Relaxed crystal structures

KVO2(SeO4)·H2O (P21/c), relaxed in HSE06:
{"group": "P2_1/c", "cell": {"a": 7.412, "b": 10.678, "c": 10.3, "beta": 131.31}, "sites": [["K", "4e", 0.1639, 0.0704, 0.2439], ["V", "4e", 0.4236, 0.0881, 0.7527], ["H", "4e", 0.0552, 0.6186, 0.023], ["H", "4e", 0.0427, 0.6673, 0.8739], ["Se", "4e", 0.4014, 0.6967, 0.3625], ["O", "4e", 0.0514, 0.1544, 0.5917], ["O", "4e", 0.1909, 0.7072, 0.803], ["O", "4e", 0.2678, 0.5597, 0.2705], ["O", "4e", 0.3037, 0.5506, 0.587], ["O", "4e", 0.3746, 0.0372, 0.5858], ["O", "4e", 0.3864, 0.185, 0.9285], ["O", "4e", 0.4789, 0.2346, 0.2228]]}

KNbO2(SeO4)·H2O (P21/c), relaxed in HSE06:
{"group": "P2_1/c", "cell": {"a": 7.493, "b": 11.131, "c": 10.861, "beta": 133.32}, "sites": [["K", "4e", 0.1644, 0.0534, 0.2468], ["Nb", "4e", 0.4146, 0.094, 0.7522], ["H", "4e", 0.1144, 0.5771, -0.0246], ["H", "4e", 0.0409, 0.678, 0.8509], ["Se", "4e", 0.4091, 0.6951, 0.3688], ["O", "4e", 0.014, 0.1383, 0.5994], ["O", "4e", 0.183, 0.715, 0.7851], ["O", "4e", 0.2983, 0.5579, 0.3013], ["O", "4e", 0.2755, 0.5644, 0.5809], ["O", "4e", 0.3448, 0.0246, 0.5773], ["O", "4e", 0.3918, 0.1974, 0.9241], ["O", "4e", 0.4451, 0.2301, 0.1913]]}

KVO2(TeO4)·H2O (P21/c), relaxed in HSE06:
{"group": "P2_1/c", "cell": {"a": 7.532, "b": 10.845, "c": 10.481, "beta": 130.68}, "sites": [["K", "4e", 0.1703, 0.0608, 0.2458], ["V", "4e", 0.4089, 0.0932, 0.7504], ["H", "4e", 0.0558, 0.6129, 0.0253], ["H", "4e", 0.0483, 0.6673, 0.8825], ["Te", "4e", 0.4094, 0.6963, 0.3668], ["O", "4e", 0.0426, 0.156, 0.5813], ["O", "4e", 0.1884, 0.6961, 0.8103], ["O", "4e", 0.2498, 0.5528, 0.2573], ["O", "4e", 0.3281, 0.5528, 0.5883], ["O", "4e", 0.3779, 0.0512, 0.5895], ["O", "4e", 0.3532, 0.1827, 0.9092], ["O", "4e", 0.4703, 0.2318, 0.2345]]}

KVO2(SO4)·H2O (P21/c), relaxed in HSE06:
{"group": "P2_1/c", "cell": {"a": 7.271, "b": 10.489, "c": 10.09, "beta": 131.03}, "sites": [["K", "4e", 0.1611, 0.077, 0.2462], ["V", "4e", 0.4331, 0.0873, 0.7554], ["H", "4e", 0.054, 0.6262, 0.0194], ["H", "4e", 0.0394, 0.6698, 0.8652], ["S", "4e", 0.3994, 0.6943, 0.3614], ["O", "4e", 0.0574, 0.156, 0.6006], ["O", "4e", 0.2025, 0.7204, 0.8042], ["O", "4e", 0.2892, 0.5654, 0.2839], ["O", "4e", 0.2879, 0.5526, 0.5866], ["O", "4e", 0.3742, 0.0302, 0.5845], ["O", "4e", 0.412, 0.1856, 0.9471], ["O", "4e", 0.4867, 0.2339, 0.2129]]}

NaVO2(SeO4)·H2O (P21/c), relaxed in HSE06:
{"group": "P2_1/c", "cell": {"a": 7.073, "b": 11.182, "c": 9.897, "beta": 130.54}, "sites": [["Na", "4e", 0.0592, -0.0238, 0.2147], ["V", "4e", 0.429, 0.0869, 0.74], ["H", "4e", 0.0664, 0.611, 0.0381], ["H", "4e", 0.0383, 0.6907, 0.8929], ["Se", "4e", 0.4092, 0.6872, 0.3668], ["O", "4e", 0.0497, 0.1401, 0.5834], ["O", "4e", 0.1909, 0.7269, 0.8203], ["O", "4e", 0.2707, 0.5589, 0.2596], ["O", "4e", 0.2841, 0.5504, 0.597], ["O", "4e", 0.3742, 0.0442, 0.5646], ["O", "4e", 0.3684, 0.161, 0.9232], ["O", "4e", 0.4779, 0.2398, 0.2241]]}
